Relaxed crystal structures

HoCd4 (Imma), relaxed in r2SCAN:
{"group": "Imma", "cell": {"a": 4.835, "b": 6.525, "c": 14.516}, "sites": [["Ho", "4e", 0, 0.25, 0.397], ["Cd", "4a", 0, 0, 0], ["Cd", "4e", 0, 0.25, 0.6156], ["Cd", "8h", 0, 0.008, 0.1982]]}

La4In (I4/m), relaxed in r2SCAN:
{"group": "I4/m", "cell": {"a": 8.191, "c": 4.963}, "sites": [["La", "8h", 0.2016, 0.3827, 0], ["In", "2a", 0, 0, 0]]}

Y2Ru (I4/mcm), relaxed in r2SCAN:
{"group": "I4/mcm", "cell": {"a": 6.785, "c": 6.371}, "sites": [["Y", "8h", 0.1837, 0.6837, 0], ["Ru", "4a", 0, 0, 0.25]]}

Y2Ru (P21/m), no spin, relaxed in r2SCAN:
{"group": "P2_1/m", "cell": {"a": 7.524, "b": 4.34, "c": 8.921, "beta": 95.13}, "sites": [["Y", "2e", 0.0293, 0.25, 0.6695], ["Y", "2e", 0.498, 0.25, 0.8404], ["Y", "2e", 0.1575, 0.25, 0.0776], ["Y", "2e", 0.6432, 0.25, 0.4364], ["Ru", "2e", 0.2363, 0.25, 0.3987], ["Ru", "2e", 0.761, 0.25, 0.115]]}
